Relaxed structures from a DFT study of interstitial H near the interface of nitrided SiO2 on the polar faces of 4H-SiC

They can include metastable forms and reference structures, such as a clean host or a free molecule. Learned potentials proposed many of the starting structures, and made any amorphous part.

A periodic cell (C83H4N13O62Si122, charge +1), relaxed in HSE06:
284
Lattice="11.0972 0 0 -0.4268 11.089 0 -0.4669 -0.38 26.8402" pbc="T T T"
C 7.976 0.697 0.548
C 2.02 2.061 0.72
C 3.247 7.304 0.694
C 10.118 2.938 0.806
C 6.331 6.513 0.764
C 0.214 7.954 0.754
N 4.995 1.378 0.936
C 1.195 5.055 0.866
N 8.367 8.785 0.897
N 5.393 9.568 0.872
N 10.533 10.97 0.904
N 7.084 3.609 0.982
N 4.182 4.287 0.982
N 9.24 5.827 1.009
N 2.438 10.247 0.958
Si 9.713 1.133 1.322
Si 5.017 7.859 1.274
Si 10.021 9.307 1.312
Si 7.091 10.01 1.269
Si 1.565 0.329 1.377
Si 6.671 1.902 1.363
Si 3.751 2.588 1.38
Si 0.752 3.324 1.441
Si 8.759 4.133 1.445
Si 2.932 5.508 1.429
Si 8.035 7.079 1.427
Si 2.004 8.576 1.403
Si 4.135 10.764 1.381
Si 5.832 4.775 1.455
Si -0.182 6.229 1.497
C 9.673 1.134 3.216
C 6.7 1.857 3.247
C 4.975 7.772 3.188
C 10.119 9.236 3.211
C 7.117 10.029 3.187
C 1.567 0.381 3.256
C 3.702 2.593 3.265
C 0.734 3.334 3.298
C 8.821 4.09 3.303
C 5.844 4.828 3.31
C 2.869 5.569 3.289
C -0.13 6.289 3.329
C 7.969 7.057 3.287
C 1.982 8.502 3.26
C 4.132 10.735 3.258
Si 6.267 0.143 3.887
Si 3.277 0.872 3.902
Si 0.288 1.606 3.894
Si 8.395 2.353 3.897
Si 5.417 3.089 3.908
Si 2.443 3.83 3.919
Si 10.535 4.558 3.934
Si 7.545 5.328 3.932
Si 4.572 6.064 3.909
Si 1.581 6.785 3.924
Si 9.676 7.54 3.918
Si 6.685 8.299 3.863
Si 3.707 9.01 3.88
Si 0.708 9.747 3.892
Si 8.825 10.488 3.852
C 8.826 10.48 5.75
C 6.266 0.14 5.78
C 3.28 0.875 5.787
C 0.289 1.609 5.777
C 8.402 2.353 5.782
C 5.422 3.095 5.788
C 2.438 3.838 5.794
C 10.538 4.571 5.803
C 7.547 5.326 5.803
C 4.569 6.066 5.789
C 1.577 6.792 5.801
C 9.678 7.54 5.793
C 6.682 8.284 5.764
C 3.702 9.006 5.775
C 0.715 9.739 5.776
Si 1.571 0.374 6.401
Si 9.679 1.112 6.393
Si 6.697 1.862 6.417
Si 3.718 2.603 6.412
Si 0.726 3.337 6.41
Si 8.822 4.086 6.408
Si 5.841 4.826 6.421
Si 2.867 5.565 6.417
Si -0.139 6.306 6.413
Si 7.966 7.052 6.418
Si 4.984 7.785 6.42
Si 1.998 8.516 6.425
Si 10.106 9.261 6.415
Si 7.117 10 6.405
Si 4.132 10.733 6.415
C 1.574 0.369 8.274
C 9.679 1.107 8.266
C 6.696 1.866 8.3
C 3.723 2.608 8.284
C 0.727 3.341 8.284
C 8.817 4.093 8.273
C 5.837 4.826 8.303
C 2.869 5.566 8.289
C -0.143 6.313 8.282
C 7.97 7.05 8.305
C 4.982 7.781 8.304
C 1.996 8.516 8.315
C 10.108 9.265 8.3
C 7.117 9.998 8.293
C 4.129 10.731 8.304
Si -0.126 -0.1 8.931
Si 7.976 0.633 8.928
Si 4.987 1.371 8.934
Si 2.026 2.083 8.882
Si 10.082 2.842 8.859
Si 7.121 3.597 8.931
Si 4.135 4.331 8.945
Si 1.154 5.101 8.885
Si 9.257 5.809 8.928
Si 6.262 6.551 8.94
Si 0.281 8.027 8.948
Si 8.401 8.777 8.935
Si 5.41 9.499 8.941
Si 3.278 7.283 8.953
Si 2.42 10.24 8.951
C 2.037 2.073 10.738
C 10.075 2.841 10.704
C 1.157 5.115 10.741
C -0.118 -0.091 10.83
C 7.978 0.639 10.82
C 4.983 1.373 10.824
C 7.129 3.604 10.82
C 4.138 4.335 10.848
C 9.262 5.807 10.824
C 6.265 6.551 10.83
C 8.404 8.786 10.823
C 5.403 9.49 10.836
C 3.27 7.276 10.854
C 0.269 8.024 10.85
C 2.413 10.235 10.856
Si 0.723 3.341 11.133
Si 9.699 1.15 11.427
Si 6.69 1.88 11.431
Si 8.857 4.07 11.428
Si 7.98 7.054 11.427
Si 7.109 10.006 11.445
Si 1.58 0.402 11.495
Si 3.695 2.607 11.455
Si 5.856 4.828 11.471
Si 2.836 5.546 11.484
Si -0.13 6.282 11.481
Si 4.976 7.757 11.486
Si 1.975 8.502 11.477
Si 10.107 9.287 11.466
Si 4.13 10.733 11.453
C 0.725 3.336 12.855
C 9.718 1.179 13.322
C 6.674 1.893 13.298
C 8.895 4.058 13.343
C 7.989 7.066 13.288
C 7.098 10.018 13.328
C 4.127 10.721 13.34
C 3.678 2.621 13.36
C 5.897 4.839 13.382
C 2.816 5.509 13.419
C -0.137 6.259 13.43
C 4.959 7.729 13.404
C 1.957 8.493 13.359
C 10.101 9.321 13.373
C 1.582 0.425 13.479
Si 6.245 0.171 13.934
Si 0.349 1.848 13.879
Si 8.398 2.366 13.911
Si 2.201 3.742 13.873
Si -0.382 4.388 13.884
Si 7.656 5.339 13.91
Si 9.668 7.59 13.942
Si 3.674 8.991 13.915
Si 8.791 10.563 13.932
Si 3.325 0.897 13.994
Si 5.412 3.136 13.98
Si 4.544 5.969 14.046
Si 6.69 8.272 13.957
Si 1.558 6.742 14.068
Si 0.706 9.752 14.053
C 0.725 3.305 15.168
H 6.705 8.267 15.437
O 8.381 2.202 15.549
O 7.951 5.462 15.523
O 3.475 8.954 15.537
O 3.632 0.982 15.617
O 8.538 10.75 15.565
N 6.29 0.425 15.676
N 5.366 3.117 15.742
O 4.551 5.687 15.687
N 9.497 7.783 15.655
N 1.627 6.812 15.847
N 0.722 9.438 15.798
Si 7.912 0.768 16.173
Si 5.047 1.48 16.278
H 0.708 3.276 16.256
Si 2.118 8.457 16.269
Si 8.989 6.323 16.412
Si 5.014 4.508 16.724
O 10.362 5.451 16.674
Si -0.629 8.783 16.678
Si 0.605 6.272 17.152
O 6.125 5.184 17.71
O 8.241 6.757 17.748
O 0.02 7.692 17.707
O 7.907 0.884 17.753
O 3.926 3.949 17.834
O 2.564 8.47 17.8
O 9.763 9.7 17.809
O 4.895 1.531 17.896
Si 6.888 6.353 18.514
O 1.151 5.672 18.584
Si 3.996 2.603 18.742
O 5.983 7.687 18.681
O 0.291 0.658 18.797
O 2.513 2.011 18.964
Si 10.012 10.487 19.189
Si 7.627 0.398 19.253
Si 2.469 8.881 19.337
O 6.038 10.351 19.314
O 2.082 10.447 19.403
Si 1.718 0.762 19.557
Si 5.54 8.849 19.715
O 9.008 -0.224 19.767
O 7.449 5.834 19.937
Si 0.69 6.401 19.989
O 3.952 8.781 19.955
O 7.423 1.744 20.125
O 10.156 6.233 20.14
O 1.436 7.856 20.073
O 4.619 2.807 20.216
O -0.384 9.83 20.538
Si 8.814 5.53 20.744
O 8.94 3.905 20.859
O 6.206 8.463 21.133
O 1.38 0.902 21.152
Si 7.93 2.718 21.32
O 1.226 5.674 21.353
Si 5.149 2.622 21.721
Si 0.188 10.702 21.798
O 6.561 3.4 21.88
O 5.469 1.085 22.146
O 7.58 10.444 22.146
O 8.583 6.123 22.235
O 8.65 1.85 22.491
Si 6.59 9.228 22.478
O 10.509 0.044 22.763
O 4.036 3.121 22.77
O 1.25 9.946 22.769
Si 1.358 5.775 22.938
Si 8.958 0.34 22.986
O 5.299 9.817 23.246
O 2.381 6.93 23.426
O 7.329 8.186 23.43
Si 5.284 0.253 23.516
O 1.88 4.376 23.503
Si 7.73 6.646 23.476
O 6.413 5.736 23.705
O -0.023 6.107 23.735
O 3.718 0.268 23.829
Si 3.214 3.655 24.032
Si 2.034 10.408 24.108
O 8.608 0.013 24.554
O 6.128 0.858 24.78
O 4.193 4.698 24.796
O 8.688 6.622 24.789
O 4.579 7.306 24.809
Si 3.007 7.575 24.752
Si 5.311 5.853 24.866
O 2.586 9.1 24.863
Si 10.103 5.966 24.99
O 1.518 0.152 25.112
O 2.64 2.559 25.072
O -0.05 2.173 25.22
O 8.258 2.35 25.356
O 9.936 4.445 25.433
Si 7.587 0.847 25.51
Si 1.429 1.663 25.685
Si 9.718 2.873 25.831
H 0.86 6.969 25.999
O 2.357 6.84 26.105
O -0.155 7.097 26.1
O 6.145 5.848 26.236
H 0.757 4.639 26.617

A periodic cell (C83H4N13O62Si122, net moment 1 μB), relaxed in HSE06:
284
Lattice="11.0972 0 0 -0.4268 11.089 0 -0.4669 -0.38 26.8402" pbc="T T T"
C 7.971 0.704 0.589
C 2.024 2.087 0.742
C 6.323 6.567 0.748
C 3.264 7.338 0.723
C 10.112 2.956 0.814
C 1.197 5.093 0.863
N 8.383 8.835 0.94
N 5.401 9.602 0.907
N 5.003 1.419 0.956
N 7.091 3.648 0.983
N 4.183 4.322 0.997
N 9.247 5.873 0.991
C 0.25 8.137 1.023
N 2.459 10.304 0.996
N 10.536 11.03 0.958
Si 5.015 7.896 1.313
Si 7.099 10.037 1.311
Si 1.572 0.366 1.413
Si 9.712 1.168 1.357
Si 6.677 1.941 1.374
Si 3.752 2.626 1.39
Si 0.749 3.366 1.438
Si 8.776 4.186 1.431
Si 5.836 4.818 1.445
Si 2.929 5.55 1.441
Si -0.16 6.341 1.412
Si 8.047 7.119 1.408
Si 2.007 8.629 1.429
Si 10.038 9.372 1.398
Si 4.142 10.805 1.406
C 4.983 7.815 3.223
C 7.117 10.07 3.227
C 1.571 0.421 3.291
C 9.667 1.178 3.251
C 6.705 1.902 3.262
C 3.704 2.633 3.28
C 0.734 3.373 3.303
C 8.826 4.136 3.301
C 5.848 4.874 3.31
C 2.869 5.606 3.305
C -0.127 6.337 3.303
C 7.971 7.097 3.285
C 2.014 8.554 3.305
C 10.096 9.31 3.295
C 4.142 10.78 3.287
Si 6.271 0.188 3.907
Si 3.282 0.913 3.919
Si 0.287 1.649 3.908
Si 8.399 2.406 3.906
Si 5.419 3.135 3.91
Si 2.441 3.871 3.923
Si 10.541 4.615 3.919
Si 7.551 5.373 3.927
Si 4.572 6.104 3.917
Si 1.578 6.832 3.922
Si 9.683 7.581 3.918
Si 6.693 8.335 3.88
Si 3.718 9.054 3.912
Si 0.713 9.784 3.919
Si 8.816 10.54 3.901
C 6.268 0.183 5.802
C 3.283 0.915 5.807
C 0.289 1.649 5.795
C 8.402 2.398 5.796
C 5.423 3.136 5.797
C 2.437 3.875 5.804
C 10.54 4.613 5.803
C 7.548 5.366 5.807
C 4.57 6.104 5.801
C 1.578 6.831 5.81
C 9.679 7.576 5.804
C 6.688 8.322 5.785
C 3.712 9.048 5.806
C 0.719 9.779 5.805
C 8.82 10.528 5.792
Si 1.572 0.414 6.413
Si 9.678 1.157 6.409
Si 6.699 1.905 6.426
Si 3.719 2.643 6.417
Si 0.725 3.379 6.412
Si 8.825 4.129 6.409
Si 5.844 4.865 6.425
Si 2.866 5.604 6.419
Si -0.138 6.345 6.415
Si 7.971 7.089 6.425
Si 4.99 7.822 6.431
Si 2.002 8.553 6.435
Si 10.106 9.299 6.424
Si 7.116 10.04 6.424
Si 4.135 10.774 6.431
C 1.574 0.406 8.287
C 9.679 1.147 8.283
C 6.697 1.904 8.312
C 3.725 2.644 8.293
C 0.726 3.378 8.292
C 8.819 4.13 8.28
C 5.84 4.861 8.312
C 2.87 5.602 8.296
C -0.143 6.348 8.289
C 7.972 7.083 8.316
C 4.985 7.815 8.318
C 1.998 8.55 8.328
C 10.108 9.3 8.314
C 7.114 10.033 8.312
C 4.131 10.768 8.322
Si -0.127 -0.064 8.937
Si 7.976 0.669 8.938
Si 4.988 1.408 8.942
Si 2.026 2.12 8.887
Si 10.083 2.88 8.867
Si 7.123 3.633 8.937
Si 4.136 4.367 8.947
Si 1.155 5.136 8.887
Si 9.259 5.844 8.932
Si 6.264 6.584 8.946
Si 8.402 8.811 8.942
Si 3.28 7.317 8.958
Si 0.282 8.061 8.952
Si 5.41 9.533 8.953
Si 2.42 10.276 8.957
C 2.036 2.106 10.745
C 10.075 2.873 10.713
C 1.156 5.145 10.745
C -0.119 -0.057 10.838
C 7.978 0.671 10.832
C 4.983 1.405 10.834
C 7.129 3.635 10.83
C 9.262 5.837 10.831
C 6.265 6.58 10.839
C 8.404 8.816 10.831
C 5.403 9.519 10.848
C 4.138 4.365 10.853
C 3.27 7.307 10.86
C 0.269 8.055 10.855
C 2.413 10.268 10.862
Si 0.722 3.373 11.137
Si 9.698 1.182 11.435
Si 6.691 1.91 11.439
Si 8.857 4.1 11.436
Si 7.98 7.084 11.428
Si 1.579 0.434 11.498
Si 3.694 2.638 11.458
Si 5.854 4.857 11.476
Si 2.835 5.576 11.481
Si -0.13 6.312 11.48
Si 4.976 7.785 11.492
Si 1.975 8.534 11.476
Si 10.108 9.319 11.467
Si 7.109 10.035 11.45
Si 4.13 10.764 11.457
C 0.722 3.364 12.86
C 9.717 1.206 13.333
C 6.674 1.917 13.307
C 7.989 7.093 13.289
C 7.099 10.042 13.333
C 4.126 10.747 13.342
C 3.675 2.646 13.364
C 8.893 4.081 13.354
C 5.893 4.862 13.39
C 2.812 5.535 13.411
C -0.137 6.287 13.426
C 4.957 7.751 13.413
C 1.958 8.524 13.357
C 10.102 9.35 13.37
C 1.58 0.454 13.482
Si 6.245 0.193 13.935
Si 0.349 1.876 13.884
Si 8.395 2.389 13.928
Si 2.199 3.771 13.873
Si -0.382 4.418 13.888
Si 7.653 5.365 13.909
Si 9.67 7.619 13.932
Si 3.675 9.018 13.915
Si 8.793 10.587 13.935
Si 3.322 0.921 13.995
Si 5.408 3.154 13.982
Si 4.534 5.987 14.05
Si 6.69 8.296 13.961
Si 1.56 6.774 14.053
Si 0.706 9.78 14.052
C 0.728 3.335 15.172
H 6.708 8.291 15.441
O 7.947 5.493 15.517
O 3.478 8.984 15.536
O 3.623 0.99 15.619
O 8.373 2.209 15.568
N 9.503 7.817 15.641
O 8.541 10.763 15.569
N 6.288 0.432 15.678
N 5.352 3.114 15.741
O 4.504 5.673 15.685
N 1.632 6.845 15.822
N 0.725 9.468 15.796
Si 7.908 0.769 16.186
Si 5.041 1.479 16.281
H 0.714 3.306 16.26
Si 2.12 8.485 16.264
Si 8.988 6.362 16.393
O 10.356 5.477 16.637
Si 4.99 4.498 16.718
Si -0.623 8.803 16.674
Si 0.607 6.288 17.109
O 6.135 5.178 17.64
O 8.23 6.821 17.711
O 0.024 7.698 17.688
O 7.9 0.842 17.768
O 2.566 8.498 17.793
O 9.774 9.709 17.814
O 4.895 1.515 17.899
O 3.939 3.932 17.861
O 1.188 5.654 18.499
Si 6.914 6.305 18.478
O 5.993 7.61 18.734
O 0.315 0.64 18.823
Si 4.014 2.583 18.771
O 2.532 1.99 19.014
Si 10.032 10.469 19.209
Si 7.637 0.35 19.273
Si 2.475 8.86 19.345
O 6.067 10.284 19.34
O 2.103 10.428 19.451
Si 1.732 0.741 19.605
O 9.028 -0.25 19.785
O 7.541 5.617 19.782
Si 5.553 8.786 19.752
Si 0.76 6.325 19.942
O 1.437 7.816 20.039
O 3.959 8.737 19.954
O 7.44 1.698 20.139
O 10.235 6.112 20.145
O 4.66 2.765 20.235
O -0.367 9.799 20.547
Si 8.854 5.437 20.707
O 8.996 3.823 20.936
O 1.367 0.871 21.193
O 1.447 5.562 21.202
O 6.193 8.38 21.171
Si 7.963 2.641 21.36
Si 5.191 2.549 21.742
Si 0.191 10.653 21.83
O 6.598 3.332 21.905
O 5.508 1.007 22.149
O 8.416 6.184 22.056
O 7.61 10.304 22.176
O 8.643 1.732 22.516
Si 6.577 9.127 22.531
O 10.509 -0.042 22.804
O 4.089 3.015 22.806
Si 1.3 5.593 22.8
O 1.259 9.896 22.782
Si 8.951 0.226 23.027
O -0.26 5.588 23.21
O 5.287 9.755 23.258
O 1.95 4.277 23.422
Si 7.655 6.524 23.411
Si 5.279 0.187 23.526
O 2.025 6.854 23.517
O 7.242 8.067 23.513
O 6.353 5.596 23.657
O 3.71 0.214 23.81
Si 3.234 3.56 24.042
Si 2.046 10.335 24.13
O 4.45 7.164 24.488
O 8.57 -0.101 24.585
O 8.682 6.336 24.616
Si 10.126 5.684 24.662
Si 2.897 7.467 24.72
O 6.102 0.772 24.81
Si 5.25 5.793 24.808
O 4.203 4.568 24.853
O 2.608 9.023 24.853
O 2.602 2.484 25.064
O 1.563 0.06 25.173
O -0.092 1.955 25.256
O 9.939 4.225 25.281
O 8.231 2.238 25.372
Si 7.561 0.756 25.541
O -0.125 6.663 25.609
Si 1.42 1.578 25.714
Si 9.703 2.744 25.819
H 0.821 6.57 25.803
O 2.474 6.763 26.147
O 6.05 5.992 26.189
H 0.756 4.662 26.615

A periodic cell (C83H4N13O62Si122, charge -1), relaxed in HSE06:
284
Lattice="11.0972 0 0 -0.4268 11.089 0 -0.4669 -0.38 26.8402" pbc="T T T"
C 7.982 0.714 0.592
C 2.029 2.092 0.745
C 6.315 6.578 0.741
C 3.281 7.336 0.738
C 10.121 2.963 0.818
C 1.2 5.121 0.874
C 0.244 8.125 0.871
N 8.387 8.836 0.943
N 5.407 9.608 0.919
N 5.008 1.422 0.962
N 7.097 3.655 0.985
N 4.186 4.326 1.004
N 9.255 5.884 1.003
N 2.457 10.305 0.999
N 10.547 11.03 0.966
Si 5.01 7.902 1.333
Si 7.111 10.036 1.31
Si 1.577 0.364 1.411
Si 9.73 1.166 1.356
Si 6.683 1.947 1.373
Si 3.756 2.632 1.388
Si 0.757 3.391 1.428
Si 8.789 4.201 1.43
Si 5.838 4.827 1.437
Si 2.929 5.566 1.447
Si -0.14 6.402 1.426
Si 8.049 7.125 1.397
Si 1.946 8.602 1.381
Si 10.09 9.328 1.377
Si 4.135 10.8 1.406
C 4.992 7.824 3.241
C 7.123 10.077 3.232
C 1.576 0.427 3.295
C 9.673 1.185 3.255
C 6.71 1.908 3.265
C 3.708 2.638 3.284
C 0.74 3.383 3.303
C 8.831 4.141 3.305
C 5.853 4.882 3.31
C 2.874 5.61 3.318
C -0.126 6.344 3.32
C 7.972 7.103 3.286
C 2.02 8.557 3.291
C 10.096 9.32 3.294
C 4.145 10.785 3.292
Si 6.274 0.192 3.903
Si 3.284 0.916 3.916
Si 0.294 1.656 3.902
Si 8.405 2.412 3.902
Si 5.423 3.142 3.905
Si 2.445 3.878 3.922
Si 10.547 4.626 3.917
Si 7.556 5.381 3.922
Si 4.576 6.111 3.917
Si 1.582 6.844 3.917
Si 9.688 7.593 3.913
Si 6.699 8.342 3.881
Si 3.711 9.057 3.904
Si 0.717 9.781 3.905
Si 8.826 10.542 3.895
C 6.272 0.188 5.805
C 3.286 0.92 5.81
C 0.293 1.655 5.796
C 8.406 2.403 5.798
C 5.427 3.142 5.798
C 2.44 3.879 5.809
C 10.544 4.616 5.807
C 7.552 5.372 5.809
C 4.575 6.109 5.807
C 1.582 6.836 5.814
C 9.68 7.582 5.808
C 6.693 8.329 5.791
C 3.715 9.053 5.809
C 0.723 9.783 5.803
C 8.822 10.535 5.795
Si 1.575 0.417 6.406
Si 9.681 1.162 6.405
Si 6.702 1.91 6.421
Si 3.722 2.647 6.413
Si 0.728 3.383 6.409
Si 8.829 4.134 6.405
Si 5.848 4.871 6.421
Si 2.869 5.609 6.415
Si -0.134 6.35 6.409
Si 7.975 7.095 6.422
Si 4.993 7.829 6.427
Si 2.005 8.559 6.429
Si 10.109 9.305 6.417
Si 7.121 10.047 6.421
Si 4.138 10.777 6.426
C 1.577 0.41 8.287
C 9.682 1.151 8.284
C 6.7 1.908 8.314
C 3.728 2.648 8.295
C 0.729 3.382 8.295
C 8.821 4.134 8.282
C 5.843 4.865 8.314
C 2.873 5.605 8.298
C -0.14 6.353 8.29
C 7.974 7.087 8.319
C 4.988 7.819 8.32
C 2.001 8.554 8.33
C 10.112 9.304 8.314
C 7.117 10.038 8.315
C 4.134 10.772 8.324
Si -0.124 -0.06 8.933
Si 7.98 0.673 8.935
Si 4.992 1.411 8.939
Si 2.029 2.123 8.883
Si 10.086 2.884 8.865
Si 7.126 3.637 8.934
Si 4.139 4.37 8.944
Si 1.157 5.14 8.883
Si 9.262 5.848 8.929
Si 6.266 6.588 8.944
Si 0.285 8.065 8.947
Si 8.405 8.815 8.938
Si 5.412 9.537 8.95
Si 3.282 7.322 8.954
Si 2.423 10.28 8.953
C 2.039 2.109 10.745
C 10.076 2.876 10.714
C 1.158 5.148 10.745
C -0.117 -0.054 10.838
C 7.981 0.674 10.833
C 4.986 1.407 10.835
C 7.132 3.638 10.831
C 9.264 5.839 10.832
C 6.267 6.582 10.84
C 8.407 8.819 10.831
C 5.405 9.521 10.85
C 4.14 4.368 10.853
C 3.273 7.31 10.861
C 0.271 8.058 10.855
C 2.415 10.271 10.863
Si 0.725 3.375 11.134
Si 9.701 1.185 11.433
Si 6.694 1.913 11.437
Si 8.859 4.102 11.435
Si 7.982 7.087 11.425
Si 7.112 10.038 11.447
Si 1.582 0.436 11.495
Si 3.696 2.64 11.455
Si 5.856 4.859 11.474
Si 2.837 5.579 11.477
Si -0.128 6.315 11.476
Si 4.978 7.787 11.49
Si 1.977 8.537 11.473
Si 10.111 9.322 11.463
Si 4.132 10.766 11.454
C 0.724 3.366 12.859
C 9.719 1.208 13.334
C 6.677 1.918 13.307
C 7.99 7.095 13.287
C 7.102 10.043 13.332
C 4.128 10.748 13.342
C 3.676 2.648 13.364
C 8.895 4.083 13.357
C 5.894 4.862 13.391
C 2.813 5.537 13.408
C -0.136 6.289 13.424
C 4.959 7.751 13.414
C 1.96 8.526 13.356
C 10.105 9.352 13.37
C 1.582 0.455 13.483
Si 6.247 0.193 13.932
Si 0.351 1.878 13.883
Si 8.397 2.389 13.93
Si 2.201 3.773 13.871
Si -0.38 4.42 13.887
Si 7.653 5.367 13.907
Si 9.672 7.621 13.93
Si 3.676 9.019 13.915
Si 8.796 10.588 13.933
Si 3.324 0.922 13.994
Si 5.41 3.154 13.981
Si 4.534 5.986 14.049
Si 1.56 6.775 14.049
Si 6.692 8.297 13.959
Si 0.709 9.781 14.052
C 0.73 3.338 15.171
H 6.711 8.293 15.439
O 7.942 5.499 15.516
O 3.478 8.982 15.537
O 3.626 0.989 15.618
O 8.373 2.205 15.571
N 9.502 7.822 15.638
O 8.544 10.761 15.568
N 6.29 0.428 15.675
N 5.354 3.11 15.74
O 4.495 5.664 15.684
N 1.63 6.843 15.817
N 0.728 9.467 15.797
Si 7.909 0.763 16.187
Si 5.044 1.475 16.279
H 0.717 3.31 16.259
Si 2.121 8.48 16.266
Si 8.982 6.369 16.39
O 10.348 5.48 16.629
Si 4.989 4.492 16.719
Si -0.621 8.803 16.674
Si 0.604 6.284 17.102
O 6.133 5.181 17.63
O 8.22 6.835 17.703
O 0.025 7.694 17.683
O 7.896 0.826 17.769
O 2.571 8.482 17.793
O 9.778 9.705 17.817
O 4.905 1.505 17.896
O 3.949 3.918 17.869
O 1.185 5.638 18.48
Si 6.918 6.296 18.481
O 0.317 0.632 18.822
Si 4.021 2.565 18.776
O 5.995 7.592 18.764
O 2.539 1.969 18.999
Si 10.037 10.461 19.216
Si 7.636 0.334 19.277
Si 2.473 8.837 19.35
O 6.068 10.266 19.345
O 2.098 10.407 19.442
Si 1.737 0.725 19.602
O 9.03 -0.261 19.784
O 7.56 5.575 19.754
Si 5.553 8.773 19.778
Si 0.765 6.29 19.938
O 1.436 7.787 20.032
O 3.957 8.723 19.96
O 7.436 1.681 20.139
O 10.236 6.09 20.134
O 4.662 2.728 20.241
O -0.36 9.796 20.552
Si 8.857 5.416 20.709
O 8.991 3.802 20.938
O 1.38 0.864 21.187
O 1.456 5.5 21.167
O 6.189 8.38 21.197
Si 7.959 2.622 21.365
Si 5.184 2.511 21.757
Si 0.205 10.649 21.839
O 6.589 3.299 21.913
O 8.381 6.18 22.03
O 5.487 0.967 22.165
O 7.644 10.279 22.182
O 8.645 1.714 22.512
Si 6.606 9.111 22.561
O 10.524 -0.035 22.807
O 4.08 2.977 22.808
Si 1.284 5.528 22.775
O 1.275 9.893 22.778
Si 8.965 0.216 23.038
O -0.292 5.49 23.122
O 5.338 9.746 23.31
O 1.925 4.202 23.391
Si 7.643 6.489 23.411
O 2.044 6.777 23.453
O 7.282 8.047 23.526
Si 5.289 0.165 23.564
O 6.317 5.599 23.642
O 3.728 0.129 23.878
Si 3.224 3.539 24.041
Si 2.029 10.282 24.166
O 4.392 7.163 24.396
O 8.576 -0.094 24.593
Si 10.168 5.695 24.611
O 8.668 6.236 24.594
Si 2.821 7.381 24.733
O 6.12 0.801 24.816
O 4.191 4.56 24.827
Si 5.201 5.822 24.786
O 2.49 8.935 24.883
O 2.62 2.455 25.068
O 1.547 0.049 25.174
O -0.085 1.954 25.255
O 10.018 4.258 25.322
O 0.05 6.726 25.299
O 8.261 2.26 25.363
Si 7.581 0.782 25.55
Si 1.423 1.569 25.719
Si 9.732 2.775 25.825
O 5.997 6.037 26.17
O 2.643 6.663 26.177
H -0.128 7.234 26.178
H 0.77 4.774 26.625
